Relaxed point defects in NaYTe2 (R-3m)

Each is one defect in a periodic cell, named by the atoms that it adds and removes. Nearby atoms may have rearranged, and its site needn't be the most stable one. Unless it was free, the lattice is the bulk crystal's, which may come from another functional.

One interstitial Y atom (Na12Te24Y13, charge +2, atomic moments summing to 0.6 μB), relaxed in r2SCAN+rVV10:
49
Lattice="-8.8038 2.5414 -7.4249 -2.201 -8.895 -7.4249 -11.0048 1.2707 7.4249" pbc="T T T"
Y -11.057 -3.893 -11.071
Te -6.642 -6.369 -9.438
Te -8.834 -2.572 -9.436
Te -11.07 -6.388 -9.319
Te -13.206 -2.604 -9.298
Na -4.404 -5.727 -7.572
Na -7.167 -0.951 -7.57
Na -8.818 -5.091 -7.496
Na -21.987 -5.067 -7.404
Na -13.207 -5.074 -7.367
Na -17.63 -5.027 -7.427
Na -15.412 -1.275 -7.376
Na -11.028 -1.267 -7.417
Te -8.753 -7.566 -5.5
Te -19.885 -3.851 -5.473
Te -15.419 -3.847 -5.475
Te -10.932 -3.797 -5.499
Te -6.614 -3.815 -5.451
Te -13.216 -0.004 -5.478
Te -4.424 -7.694 -5.396
Te -8.88 0.019 -5.398
Y -17.695 -2.594 -3.811
Y -13.148 -2.586 -3.818
Y -15.417 1.344 -3.818
Y -6.579 -6.381 -3.654
Y -15.343 -6.329 -3.669
Y -10.904 -6.296 -3.716
Y -8.815 -2.507 -3.654
Y -11.072 1.234 -3.663
Y -6.704 1.269 -3.646
Y -4.393 -2.536 -3.398
Te -15.427 -1.284 -2.165
Te -13.128 -5.063 -1.983
Te -11.021 -1.331 -1.953
Te -17.552 2.597 -1.981
Te -13.268 2.554 -1.951
Te -8.75 -5.056 -1.942
Te -6.655 -1.239 -1.871
Te -2.118 -1.224 -1.885
Na -12.608 0.34 -0.093
Na -10.962 -3.862 -0.004
Na -4.406 -0.024 0.006
Na -8.788 -0.007 0.053
Y -15.374 -1.248 0.713
Te -13.174 -2.577 2.001
Te -8.84 -2.536 1.953
Te -15.428 1.32 2.004
Te -10.919 1.317 2.046
Y -10.953 -1.231 3.757

Te in place of one Na atom (Na11Te25Y12, charge +1), relaxed in r2SCAN+rVV10:
48
Lattice="-8.8038 2.5414 -7.4249 -2.201 -8.895 -7.4249 -11.0048 1.2707 7.4249" pbc="T T T"
Y -11.012 -3.832 -11.145
Te -6.562 -6.279 -9.362
Te -13.226 -2.537 -9.385
Te -11.011 -6.335 -9.344
Te -8.797 -2.598 -9.347
Te -8.834 1.256 -7.91
Na -11.044 -1.367 -7.488
Na -13.221 -5.1 -7.417
Na -8.821 -5.132 -7.424
Na -17.57 -5.025 -7.303
Te -4.399 -7.625 -5.456
Te -6.646 -3.875 -5.499
Te -19.823 -3.812 -5.46
Te -10.985 -3.771 -5.492
Te -15.386 -3.701 -5.512
Te -13.125 0.01 -5.518
Te -8.852 -7.638 -5.427
Te -8.775 -0.026 -5.274
Y -15.384 -6.192 -3.797
Y -11.048 -6.247 -3.761
Y -4.506 -2.625 -3.805
Y -15.322 1.167 -3.832
Y -6.606 -6.4 -3.699
Y -17.621 -2.515 -3.734
Y -13.171 -2.521 -3.692
Y -11.039 1.363 -3.657
Y -8.797 -2.665 -3.635
Y -6.528 1.38 -3.643
Te -13.204 -5.069 -1.976
Te -15.38 -1.261 -1.971
Te -10.962 -1.251 -1.983
Te -6.593 -1.247 -2.003
Te -2.47 -1.079 -2.007
Te -17.362 2.666 -1.998
Te -8.808 -5.108 -1.924
Te -13.267 2.513 -1.932
Na -15.326 -3.832 0.014
Na -11.041 -3.832 0.019
Na -6.619 -3.732 -0.028
Na -17.528 -0.104 -0.01
Na -13.188 -0.015 0.028
Na -8.824 0.008 0.009
Na -4.478 0.127 0.08
Te -13.17 -2.509 2.028
Te -8.871 -2.495 1.994
Te -11.021 1.238 2.029
Te -15.412 1.278 1.993
Y -11.011 -1.295 3.874

Te in place of one Na atom (Na11Te25Y12, charge +3), relaxed in r2SCAN+rVV10:
48
Lattice="-8.8038 2.5414 -7.4249 -2.201 -8.895 -7.4249 -11.0048 1.2707 7.4249" pbc="T T T"
Y -10.994 -3.785 -11.119
Te -10.99 -6.348 -9.419
Te -6.615 -6.324 -9.419
Te -13.227 -2.571 -9.425
Te -8.782 -2.565 -9.413
Na -8.836 -5.099 -7.452
Na -11.034 -1.37 -7.455
Te -2.203 -8.893 -7.426
Na -17.505 -5.115 -7.384
Na -13.193 -5.104 -7.424
Na -6.56 -1.347 -7.424
Te -4.32 -7.654 -5.604
Te -19.879 -3.853 -5.604
Te -8.795 0.08 -5.605
Te -6.656 -3.844 -5.475
Te -13.174 0.03 -5.493
Te -8.828 -7.636 -5.442
Te -15.376 -3.802 -5.425
Te -11.029 -3.828 -5.436
Y -4.5 -2.606 -3.762
Y -13.179 -2.445 -3.768
Y -15.323 1.253 -3.756
Y -11.027 -6.369 -3.731
Y -15.435 -6.347 -3.728
Y -6.694 -6.335 -3.669
Y -8.833 -2.636 -3.665
Y -17.511 -2.482 -3.665
Y -10.981 1.283 -3.697
Y -6.577 1.261 -3.701
Te -10.984 -1.257 -1.991
Te -6.633 -1.284 -2.005
Te -15.353 -1.243 -1.954
Te -13.18 2.551 -1.986
Te -8.84 -5.111 -1.934
Te -13.216 -5.173 -1.822
Te -2.131 -1.233 -1.825
Te -17.687 2.569 -1.826
Na -6.603 -3.812 -0.002
Na -15.451 -3.739 -0.005
Na -10.988 -3.714 0.026
Na -13.175 0.015 0.026
Na -8.814 0.015 -0.004
Na -4.504 0.031 -0.045
Te -13.23 -2.522 1.987
Te -8.784 -2.517 1.994
Te -15.396 1.236 1.991
Te -11.019 1.263 1.991
Y -11.015 -1.302 3.693

Te in place of one Na atom (Na11Te25Y12, charge -1), loosely relaxed in r2SCAN+rVV10:
48
Lattice="-8.8038 2.5414 -7.4249 -2.201 -8.895 -7.4249 -11.0048 1.2707 7.4249" pbc="T T T"
Y -10.938 -3.958 -11.548
Te -13.102 -2.665 -9.489
Te -8.877 -2.604 -9.475
Te -11.06 -6.355 -9.436
Te -6.628 -6.413 -9.344
Na -17.689 -5.151 -7.459
Na -8.851 -5.101 -7.47
Na -10.984 -1.277 -7.469
Na -13.215 -5.109 -7.444
Na -4.415 -5.138 -7.397
Na -15.374 -1.445 -7.432
Na -6.715 -1.294 -7.446
Te -4.622 -7.666 -5.476
Te -11.026 -3.865 -5.473
Te -15.43 -3.834 -5.485
Te -6.64 -3.841 -5.478
Te -13.238 0.027 -5.538
Te -8.897 -7.591 -5.449
Te -8.822 -0.02 -5.435
Te -19.384 -4.176 -4.989
Y -15.554 -6.464 -3.794
Y -13.214 -2.47 -3.835
Y -11.029 1.298 -3.763
Y -6.639 -6.355 -3.69
Y -8.854 -2.598 -3.747
Y -4.392 -2.637 -3.681
Y -15.416 1.312 -3.743
Y -11.092 -6.394 -3.6
Y -17.454 -2.45 -3.545
Y -6.696 0.974 -3.499
Te -13.47 -4.977 -2.232
Te -2.217 -1.288 -1.963
Te -11.035 -1.239 -2.024
Te -17.627 2.447 -1.994
Te -8.845 -5.105 -1.94
Te -15.312 -1.205 -1.901
Te -13.24 2.529 -1.944
Te -6.635 -1.489 -1.837
Na -10.895 -3.504 -0.061
Na -13.197 0.047 0.027
Na -8.845 0.01 0.013
Na -4.433 -0.018 -0.03
Te -12.239 -6.098 0.288
Te -13.227 -2.481 1.903
Te -8.797 -2.595 1.977
Te -15.524 1.14 1.961
Te -11.032 1.244 1.962
Y -11.043 -1.296 3.724

Te in place of one Na atom (Na11Te25Y12, charge -3), loosely relaxed in r2SCAN+rVV10:
48
Lattice="-8.8038 2.5414 -7.4249 -2.201 -8.895 -7.4249 -11.0048 1.2707 7.4249" pbc="T T T"
Y -10.992 -3.817 -11.155
Te -6.561 -6.262 -9.369
Te -8.795 -2.61 -9.372
Te -13.193 -2.513 -9.394
Te -10.979 -6.327 -9.329
Te -8.988 1.225 -7.957
Na -10.892 -1.175 -7.456
Na -17.618 -5.051 -7.385
Na -13.197 -5.075 -7.423
Na -8.817 -5.077 -7.434
Te -8.756 -7.586 -5.539
Te -10.987 -3.787 -5.465
Te -6.701 -3.849 -5.512
Te -15.414 -3.74 -5.518
Te -13.054 -0.029 -5.52
Te -4.385 -7.622 -5.437
Te -19.826 -3.86 -5.431
Te -8.709 -0.142 -5.031
Y -4.511 -2.565 -3.882
Y -15.31 1.198 -3.877
Y -15.457 -6.294 -3.811
Y -17.637 -2.506 -3.756
Y -6.574 -6.387 -3.705
Y -10.969 -6.348 -3.719
Y -13.173 -2.555 -3.686
Y -10.948 1.259 -3.675
Y -8.792 -2.626 -3.559
Y -6.536 1.245 -3.608
Te -2.767 -1.046 -2.204
Te -17.146 2.597 -2.162
Te -13.213 -5.103 -2.022
Te -15.402 -1.26 -1.987
Te -13.152 2.512 -1.964
Te -8.776 -5.136 -1.875
Te -11.06 -1.296 -1.872
Te -6.617 -1.32 -1.86
Na -11.064 -3.889 0.033
Na -15.315 -3.825 0.025
Na -6.593 -3.764 0.038
Na -13.226 -0.001 0.023
Na -8.836 -0.005 0.023
Na -17.736 0.175 -0.045
Na -4.4 0.079 0.073
Te -15.48 1.313 1.816
Te -13.144 -2.508 2.042
Te -8.891 -2.485 2.006
Te -11.008 1.261 2.01
Y -11.052 -1.064 4.126

Te in place of one Na atom (Na11Te25Y12, charge +2, atomic moments summing to 0.7 μB), relaxed in r2SCAN+rVV10:
48
Lattice="-8.8038 2.5414 -7.4249 -2.201 -8.895 -7.4249 -11.0048 1.2707 7.4249" pbc="T T T"
Y -11.063 -3.78 -11.101
Te -10.996 -6.346 -9.394
Te -6.61 -6.339 -9.423
Te -8.78 -2.574 -9.428
Te -13.232 -2.517 -9.359
Na -17.573 -5.114 -7.407
Na -13.196 -5.101 -7.425
Na -8.813 -5.095 -7.442
Na -4.444 -5.04 -7.408
Na -10.996 -1.362 -7.447
Te -19.93 -3.84 -5.578
Te -8.816 0.112 -5.584
Te -8.793 -7.629 -5.481
Te -6.654 -3.803 -5.452
Te -13.147 0 -5.507
Te -4.496 -7.551 -5.424
Te -15.381 -3.827 -5.444
Te -11.01 -3.841 -5.435
Y -13.179 -2.467 -3.772
Y -15.334 1.249 -3.786
Y -15.413 -6.361 -3.726
Y -10.988 -6.42 -3.742
Y -8.832 -2.618 -3.658
Y -4.488 -2.575 -3.739
Y -17.522 -2.511 -3.69
Y -11.024 1.336 -3.688
Y -6.599 1.276 -3.702
Y -6.675 -6.335 -3.642
Te -15.357 -1.282 -1.975
Te -6.629 -1.259 -1.987
Te -11 -1.244 -1.993
Te -17.516 2.466 -2.003
Te -8.862 -5.087 -1.92
Te -13.217 2.545 -1.945
Te -13.196 -5.197 -1.844
Te -2.081 -1.245 -1.849
Na -6.602 -3.813 -0.001
Na -11.014 -3.724 0.019
Na -17.566 -0.045 -0.019
Na -13.2 0.008 0.013
Na -8.814 0.016 -0.003
Na -4.439 0.025 -0.022
Te -0.003 0 0
Te -8.779 -2.57 1.929
Te -13.231 -2.511 2
Te -15.402 1.254 1.996
Te -11.016 1.259 1.966
Y -10.949 -1.306 3.672

Te in place of one Y atom (Na12Te25Y11, charge -1), relaxed in r2SCAN+rVV10:
48
Lattice="-8.8038 2.5414 -7.4249 -2.201 -8.895 -7.4249 -11.0048 1.2707 7.4249" pbc="T T T"
Y -10.996 -3.822 -11.138
Te -6.574 -6.359 -9.446
Te -10.979 -6.342 -9.358
Te -8.789 -2.513 -9.442
Te -13.086 -2.532 -9.348
Na -17.621 -5.023 -7.503
Na -13.193 -5.147 -7.352
Na -8.793 -5.08 -7.428
Na -4.473 -5.127 -7.408
Na -6.676 -1.308 -7.411
Na -10.928 -1.236 -7.441
Na -15.167 -1.135 -7.314
Te -19.831 -3.826 -5.501
Te -15.389 -3.79 -5.484
Te -8.815 -7.585 -5.367
Te -4.425 -7.627 -5.413
Te -10.974 -3.845 -5.367
Te -6.624 -3.824 -5.431
Te -13.13 0.041 -5.442
Te -8.816 -0.031 -5.414
Y -15.389 -6.411 -3.868
Y -17.632 -2.557 -3.78
Te -11.002 -6.349 -3.709
Y -13.208 -2.533 -3.714
Y -4.4 -2.546 -3.716
Y -15.4 1.262 -3.716
Y -10.975 1.281 -3.651
Y -6.607 1.277 -3.718
Y -6.615 -6.299 -3.566
Y -8.762 -2.592 -3.562
Te -13.195 -5.123 -2.065
Te -17.632 2.574 -2.063
Te -15.479 -1.314 -1.989
Te -2.179 -1.264 -2.005
Te -11.026 -1.275 -1.943
Te -6.534 -1.183 -1.928
Te -13.211 2.519 -1.945
Te -8.392 -4.858 -1.64
Na -10.937 -3.859 -0.082
Na -13.442 -0.138 -0.116
Na -4.333 0.042 -0.02
Na -0.01 -0.013 -0.009
Na -8.859 0.051 0.072
Te -11.412 1.039 1.633
Te -13.268 -2.634 1.92
Te -8.783 -2.538 1.935
Te -15.518 1.256 1.921
Y -11.043 -1.224 3.556

Te in place of one Y atom (Na12Te25Y11, charge -3), loosely relaxed in r2SCAN+rVV10:
48
Lattice="-8.8038 2.5414 -7.4249 -2.201 -8.895 -7.4249 -11.0048 1.2707 7.4249" pbc="T T T"
Y -10.977 -3.79 -11.146
Te -6.559 -6.351 -9.457
Te -10.975 -6.326 -9.401
Te -13.152 -2.504 -9.415
Te -8.786 -2.546 -9.4
Na -8.839 -5.062 -7.374
Na -17.47 -4.965 -7.406
Na -4.499 -5.004 -7.407
Na -13.123 -4.925 -7.436
Na -11.002 -1.266 -7.351
Na -6.641 -1.487 -7.309
Te -8.53 -7.615 -5.661
Te -19.787 -3.787 -5.48
Te -15.365 -3.78 -5.455
Te -10.996 -3.736 -5.474
Te -4.333 -7.601 -5.443
Te -6.582 -3.804 -5.423
Te -8.795 0.027 -5.44
Te -13.248 0.055 -5.403
Y -15.553 1.51 -3.762
Y -15.138 -6.352 -3.693
Y -6.658 -6.352 -3.706
Y -13.148 -2.56 -3.712
Y -8.86 -2.612 -3.693
Y -17.587 -2.527 -3.735
Y -4.37 -2.498 -3.703
Y -11.006 1.293 -3.72
Y -6.571 1.282 -3.724
Te -15.445 -1.197 -2.077
Te -10.979 -1.225 -1.951
Te -6.581 -1.231 -1.98
Te -13.201 2.563 -1.993
Te -8.684 -5.034 -1.914
Te -2.168 -1.274 -1.933
Te -13.357 -4.841 -1.781
Te -17.4 2.275 -1.46
Na -13.138 -7.524 -0.084
Na -10.96 -3.827 -0.092
Na -13.445 -0.158 -0.136
Na -6.558 -3.775 -0.012
Na -4.285 -0.004 -0.036
Na -8.747 0.104 0.086
Te -11.373 1.3 1.442
Te -8.815 -2.526 1.921
Te -13.196 -2.526 1.979
Te -15.372 1.295 2.018
Y -10.949 -1.2 3.708
Te -9.527 1.298 3.703

Te in place of one Y atom (Na12Te25Y11, charge -5), loosely relaxed in r2SCAN+rVV10:
48
Lattice="-8.8038 2.5414 -7.4249 -2.201 -8.895 -7.4249 -11.0048 1.2707 7.4249" pbc="T T T"
Y -10.988 -3.768 -11.124
Te -8.807 -2.511 -9.453
Te -11.029 -6.331 -9.354
Te -6.595 -6.307 -9.448
Te -13.176 -2.523 -9.375
Na -17.671 -5.045 -7.529
Na -8.861 -5.056 -7.382
Na -10.983 -1.217 -7.378
Na -13.153 -5.04 -7.337
Na -6.652 -1.734 -7.259
Te -8.257 -7.657 -5.856
Te -19.815 -3.804 -5.467
Te -15.438 -3.779 -5.518
Te -10.974 -3.683 -5.512
Te -4.29 -7.626 -5.43
Te -6.575 -3.885 -5.361
Te -8.81 0.007 -5.38
Te -13.251 0.063 -5.397
Te -11.011 -7.526 -3.919
Y -15.331 -6.328 -3.779
Y -13.177 -2.587 -3.752
Y -17.634 -2.487 -3.758
Y -6.676 -6.412 -3.691
Y -8.859 -2.6 -3.662
Y -4.373 -2.514 -3.683
Y -11.032 1.274 -3.706
Y -6.619 1.279 -3.672
Y -15.668 1.629 -3.701
Te -15.449 -1.241 -2.114
Te -2.111 -1.252 -1.998
Te -13.238 2.546 -1.961
Te -13.313 -4.98 -1.939
Te -8.659 -4.982 -1.865
Te -11.02 -1.245 -1.937
Te -6.592 -1.225 -1.935
Te -17.618 1.957 -1.283
Na -13.094 -7.545 -0.123
Na -11.026 -3.845 -0.093
Na -13.533 -0.15 -0.141
Na -4.12 -0.102 -0.128
Na -15.395 -3.778 -0.02
Na -6.547 -3.738 0.022
Na -8.811 0.228 0.282
Te -11.584 1.22 1.528
Te -8.817 -2.547 1.886
Te -13.179 -2.507 2.018
Te -15.513 1.262 2.033
Y -10.718 -0.901 3.683

Te in place of one Y atom (Na12Te25Y11, charge -2, atomic moments summing to 0.6 μB), loosely relaxed in r2SCAN+rVV10:
48
Lattice="-8.8038 2.5414 -7.4249 -2.201 -8.895 -7.4249 -11.0048 1.2707 7.4249" pbc="T T T"
Y -10.977 -3.771 -11.16
Te -10.954 -6.312 -9.407
Te -6.586 -6.322 -9.449
Te -13.159 -2.507 -9.421
Te -8.78 -2.513 -9.432
Na -8.826 -5.092 -7.354
Na -17.513 -4.989 -7.444
Na -4.502 -5.038 -7.356
Na -13.111 -4.917 -7.448
Na -10.951 -1.319 -7.392
Na -6.651 -1.477 -7.308
Te -8.677 -7.654 -5.51
Te -19.794 -3.789 -5.504
Te -15.381 -3.781 -5.475
Te -10.983 -3.769 -5.467
Te -13.152 0.028 -5.484
Te -8.777 0.015 -5.452
Te -4.367 -7.595 -5.446
Te -6.59 -3.826 -5.419
Y -17.596 -2.51 -3.761
Y -13.127 -2.537 -3.775
Y -15.348 1.332 -3.783
Y -15.254 -6.353 -3.699
Y -6.678 -6.365 -3.676
Y -8.853 -2.618 -3.683
Y -4.373 -2.509 -3.712
Y -10.953 1.297 -3.719
Y -6.57 1.285 -3.737
Te -11.889 -7.274 -3.546
Te -15.412 -1.28 -2.027
Te -10.986 -1.226 -1.951
Te -6.578 -1.23 -1.992
Te -13.149 2.529 -1.963
Te -8.719 -5.043 -1.909
Te -2.2 -1.256 -1.923
Te -13.359 -4.865 -1.822
Te -17.371 2.223 -1.651
Na -10.939 -3.804 -0.06
Na -13.414 -0.139 -0.117
Na -13.168 -7.597 -0.024
Na -6.586 -3.771 -0.04
Na -8.715 0.076 0.018
Na -4.378 0.059 -0.011
Te -11.3 1.305 1.503
Te -8.796 -2.47 1.949
Te -13.165 -2.502 1.979
Te -15.384 1.294 1.981
Y -10.932 -1.108 3.732

Te in place of one Y atom (Na12Te25Y11, charge -4, atomic moments summing to 0.6 μB), relaxed in r2SCAN+rVV10:
48
Lattice="-8.8038 2.5414 -7.4249 -2.201 -8.895 -7.4249 -11.0048 1.2707 7.4249" pbc="T T T"
Y -10.987 -3.77 -11.14
Te -6.604 -6.307 -9.461
Te -11.023 -6.328 -9.388
Te -13.173 -2.527 -9.395
Te -8.806 -2.508 -9.447
Na -17.61 -5.005 -7.472
Na -13.156 -5.036 -7.36
Na -8.861 -5.043 -7.396
Na -10.997 -1.242 -7.381
Na -6.639 -1.713 -7.28
Te -8.372 -7.644 -5.822
Te -19.813 -3.796 -5.474
Te -15.425 -3.767 -5.515
Te -10.985 -3.722 -5.501
Te -4.321 -7.615 -5.439
Te -6.568 -3.878 -5.382
Te -8.818 0.002 -5.407
Te -13.26 0.059 -5.408
Y -15.317 -6.317 -3.772
Y -17.619 -2.488 -3.754
Te -11.057 -7.596 -3.676
Y -6.683 -6.398 -3.702
Y -13.166 -2.583 -3.747
Y -8.86 -2.616 -3.682
Y -4.365 -2.517 -3.692
Y -11.037 1.273 -3.717
Y -6.614 1.278 -3.702
Y -15.626 1.577 -3.71
Te -15.438 -1.234 -2.093
Te -11.007 -1.248 -1.951
Te -6.589 -1.228 -1.97
Te -2.129 -1.239 -1.984
Te -13.238 2.551 -1.968
Te -13.322 -4.977 -1.931
Te -8.663 -4.999 -1.882
Te -17.585 2.031 -1.298
Na -13.154 -7.529 -0.074
Na -11.022 -3.843 -0.095
Na -13.467 -0.123 -0.127
Na -4.189 -0.065 -0.11
Na -15.401 -3.776 -0.025
Na -6.555 -3.736 -0.006
Na -8.802 0.179 0.187
Te -11.47 1.223 1.562
Te -8.818 -2.53 1.9
Te -13.173 -2.507 2.006
Te -15.476 1.262 2.011
Y -10.785 -0.975 3.703

Na in place of one Te atom (Na13Te23Y12, charge +1), loosely relaxed in r2SCAN+rVV10:
48
Lattice="-8.8038 2.5414 -7.4249 -2.201 -8.895 -7.4249 -11.0048 1.2707 7.4249" pbc="T T T"
Y -11.011 -3.773 -11.281
Te -6.667 -6.396 -9.388
Te -13.184 -2.592 -9.407
Te -8.874 -2.575 -9.389
Na -11.021 -6.348 -8.706
Na -17.584 -5.074 -7.468
Na -11.027 -1.284 -7.455
Na -13.507 -4.9 -7.303
Na -8.513 -4.919 -7.293
Te -8.834 -7.619 -5.534
Te -4.415 -7.609 -5.529
Te -19.804 -3.808 -5.488
Te -11.016 -3.842 -5.532
Te -13.245 -0.02 -5.517
Te -8.799 -0.015 -5.524
Te -15.479 -3.78 -5.405
Te -6.518 -3.757 -5.439
Y -11.032 1.258 -3.88
Y -6.576 1.251 -3.851
Y -6.6 -6.344 -3.763
Y -8.797 -2.54 -3.761
Y -15.391 -6.353 -3.711
Y -11.001 -6.351 -3.735
Y -13.208 -2.54 -3.723
Y -4.365 -2.516 -3.675
Y -15.408 1.271 -3.723
Y -17.644 -2.56 -3.641
Te -13.192 -5.068 -1.977
Te -8.797 -5.078 -2.005
Te -15.394 -1.261 -1.961
Te -10.971 -1.209 -2.023
Te -6.635 -1.223 -1.981
Te -17.587 2.546 -1.978
Te -13.135 2.544 -2.026
Te -2.171 -1.254 -1.948
Na -15.406 -3.804 -0.051
Na -6.619 -3.818 -0.057
Na -17.605 0.005 -0.05
Na -13.179 0.018 -0.067
Na -13.181 -7.613 -0.019
Na -10.988 -3.792 -0.044
Na -4.423 -0.013 -0.032
Na -8.797 -0.344 0.114
Te -13.204 -2.494 1.94
Te -15.37 1.257 1.941
Te -10.981 1.286 1.903
Te -8.813 -2.613 2.018
Y -10.997 -1.255 3.714

Na in place of one Te atom (Na13Te23Y12, charge +3), loosely relaxed in r2SCAN+rVV10:
48
Lattice="-8.8038 2.5414 -7.4249 -2.201 -8.895 -7.4249 -11.0048 1.2707 7.4249" pbc="T T T"
Y -11.008 -3.529 -11.376
Te -6.669 -6.442 -9.381
Te -13.152 -2.591 -9.43
Te -8.919 -2.555 -9.381
Na -17.644 -5.047 -7.465
Na -13.746 -4.806 -7.391
Na -11.012 -1.243 -7.448
Na -11.01 -6.344 -7.302
Na -8.31 -4.804 -7.345
Te -8.841 -7.62 -5.565
Te -11.019 -3.837 -5.559
Te -13.361 -0.086 -5.615
Te -4.345 -7.644 -5.443
Te -19.877 -3.849 -5.37
Te -15.547 -3.782 -5.385
Te -6.46 -3.73 -5.419
Te -8.794 0.06 -5.444
Y -11.258 1.127 -4.003
Y -6.354 1.125 -3.95
Y -6.593 -6.333 -3.791
Y -8.78 -2.542 -3.786
Y -15.355 -6.346 -3.714
Y -10.983 -6.34 -3.676
Y -13.267 -2.575 -3.733
Y -4.323 -2.496 -3.655
Y -15.472 1.235 -3.736
Y -17.674 -2.578 -3.588
Te -10.984 -1.214 -2.081
Te -13.156 2.534 -2.087
Te -13.189 -5.067 -1.974
Te -8.775 -5.072 -2.013
Te -15.409 -1.273 -1.957
Te -6.61 -1.206 -2.008
Te -17.586 2.548 -1.976
Te -2.132 -1.233 -1.949
Na -13.138 0.044 -0.175
Na -10.987 -3.852 -0.053
Na -6.677 -3.855 -0.09
Na -13.173 -7.608 -0.015
Na -15.385 -3.823 -0.042
Na -8.818 -0.595 0.033
Na -17.609 0.022 -0.045
Na -4.381 -0.007 -0.023
Te -13.17 -2.384 1.839
Te -15.253 1.223 1.841
Te -10.962 1.298 1.866
Te -8.853 -2.675 2.034
Y -10.971 -1.227 3.71

Na in place of one Te atom (Na13Te23Y12, charge +2, atomic moments summing to 0.3 μB), loosely relaxed in r2SCAN+rVV10:
48
Lattice="-8.8038 2.5414 -7.4249 -2.201 -8.895 -7.4249 -11.0048 1.2707 7.4249" pbc="T T T"
Y -11.015 -3.69 -11.264
Te -6.63 -6.416 -9.384
Te -13.191 -2.572 -9.417
Te -8.878 -2.531 -9.388
Na -11.007 -6.355 -7.783
Na -17.645 -5.06 -7.47
Na -11.01 -1.236 -7.461
Na -13.677 -4.837 -7.398
Na -8.365 -4.825 -7.366
Te -8.847 -7.604 -5.607
Te -11.016 -3.852 -5.606
Te -13.263 -0.028 -5.554
Te -4.376 -7.629 -5.482
Te -8.797 0.035 -5.48
Te -19.845 -3.83 -5.415
Te -15.524 -3.775 -5.416
Te -6.481 -3.738 -5.441
Y -11.11 1.214 -3.881
Y -10.994 -6.344 -3.752
Y -6.601 -6.339 -3.798
Y -13.235 -2.563 -3.761
Y -8.793 -2.543 -3.798
Y -6.501 1.206 -3.835
Y -15.444 1.26 -3.763
Y -15.363 -6.346 -3.747
Y -4.336 -2.504 -3.676
Y -17.659 -2.569 -3.617
Te -10.991 -1.244 -2.059
Te -13.183 2.542 -2.063
Te -13.185 -5.071 -2.008
Te -8.795 -5.079 -2.035
Te -15.398 -1.262 -1.984
Te -6.617 -1.242 -1.994
Te -2.135 -1.233 -1.981
Te -17.588 2.555 -2.008
Na -10.997 -3.851 -0.05
Na -6.646 -3.837 -0.069
Na -13.191 0.011 -0.115
Na -13.175 -7.603 -0.023
Na -15.367 -3.816 -0.044
Na -8.818 -0.528 0.032
Na -17.595 0.038 -0.046
Na -4.378 -0.014 -0.036
Te -10.963 1.297 1.821
Te -13.186 -2.481 1.912
Te -15.348 1.26 1.914
Te -8.83 -2.66 2.009
Y -10.976 -1.234 3.677

Y in place of one Te atom (Na12Te23Y13, charge +1), loosely relaxed in r2SCAN+rVV10:
48
Lattice="-8.8038 2.5414 -7.4249 -2.201 -8.895 -7.4249 -11.0048 1.2707 7.4249" pbc="T T T"
Y -11.025 -3.841 -11.112
Te -6.562 -6.415 -9.37
Te -13.21 -2.513 -9.419
Te -8.847 -2.5 -9.369
Na -13.887 -4.713 -7.553
Y -11.048 -6.348 -7.461
Na -17.713 -5.058 -7.47
Na -8.172 -4.743 -7.497
Na -11.014 -1.181 -7.454
Te -8.88 -7.614 -5.691
Te -11.038 -3.871 -5.675
Te -4.392 -7.615 -5.464
Te -13.186 0.014 -5.485
Te -8.789 0.018 -5.452
Te -19.841 -3.831 -5.381
Te -15.538 -3.764 -5.42
Te -6.476 -3.739 -5.435
Y -15.379 -6.323 -3.755
Y -10.978 -6.346 -3.758
Y -6.615 -6.327 -3.785
Y -8.777 -2.555 -3.778
Y -13.258 -2.55 -3.77
Y -15.443 1.239 -3.78
Y -4.286 -2.482 -3.731
Y -10.993 1.284 -3.745
Y -6.629 1.277 -3.668
Y -17.655 -2.57 -3.608
Te -11.022 -1.296 -2.052
Te -13.246 2.539 -2.059
Te -13.187 -5.079 -2.011
Te -8.788 -5.07 -2.014
Te -15.408 -1.262 -1.971
Te -6.573 -1.299 -1.988
Te -2.114 -1.218 -2
Te -17.602 2.548 -2.016
Na -8.807 -0.745 -0.117
Na -13.26 -0.029 -0.064
Na -13.16 -7.594 -0.01
Na -11.03 -3.906 -0.047
Na -15.311 -3.82 -0.026
Na -6.59 -3.816 -0.015
Na -4.331 -0.052 -0.028
Na -17.581 0.081 -0.018
Te -10.958 1.3 1.781
Te -8.829 -2.679 2.001
Te -13.166 -2.581 1.971
Te -15.422 1.324 1.974
Y -10.972 -1.274 3.681

Y in place of one Te atom (Na12Te23Y13, charge +3), relaxed in r2SCAN+rVV10:
48
Lattice="-8.8038 2.5414 -7.4249 -2.201 -8.895 -7.4249 -11.0048 1.2707 7.4249" pbc="T T T"
Y -11.024 -3.815 -11.157
Te -6.61 -6.423 -9.365
Te -13.187 -2.526 -9.396
Te -8.87 -2.515 -9.37
Na -13.906 -4.751 -7.536
Na -8.115 -4.686 -7.458
Na -11.005 -1.171 -7.47
Y -10.973 -6.33 -7.442
Na -17.691 -5.073 -7.441
Te -8.889 -7.566 -5.69
Te -10.999 -3.909 -5.683
Te -4.396 -7.635 -5.465
Te -13.188 0.009 -5.5
Te -8.809 0.015 -5.464
Te -19.868 -3.843 -5.422
Te -15.547 -3.75 -5.415
Te -6.448 -3.718 -5.386
Y -15.436 -6.318 -3.768
Y -6.553 -6.31 -3.76
Y -13.284 -2.522 -3.77
Y -8.741 -2.515 -3.758
Y -15.43 1.191 -3.772
Y -4.279 -2.469 -3.704
Y -11.009 1.27 -3.733
Y -6.616 1.262 -3.729
Y -10.984 -6.34 -3.62
Y -17.698 -2.593 -3.629
Te -11.037 -1.315 -2.068
Te -13.263 2.536 -2.072
Te -13.21 -5.066 -2.047
Te -8.778 -5.068 -2.018
Te -15.428 -1.286 -1.98
Te -6.579 -1.261 -1.968
Te -2.086 -1.203 -2.021
Te -17.593 2.53 -2.048
Na -8.862 -0.767 -0.109
Na -13.263 -0.032 -0.076
Na -13.186 -7.617 -0.009
Na -11.043 -3.886 -0.019
Na -15.331 -3.827 -0.002
Na -6.577 -3.802 -0.021
Na -4.318 -0.055 -0.04
Na -17.585 0.074 -0.007
Te -10.894 1.337 1.719
Te -8.825 -2.693 2.009
Te -13.181 -2.554 1.952
Te -15.409 1.304 1.952
Y -10.99 -1.312 3.66
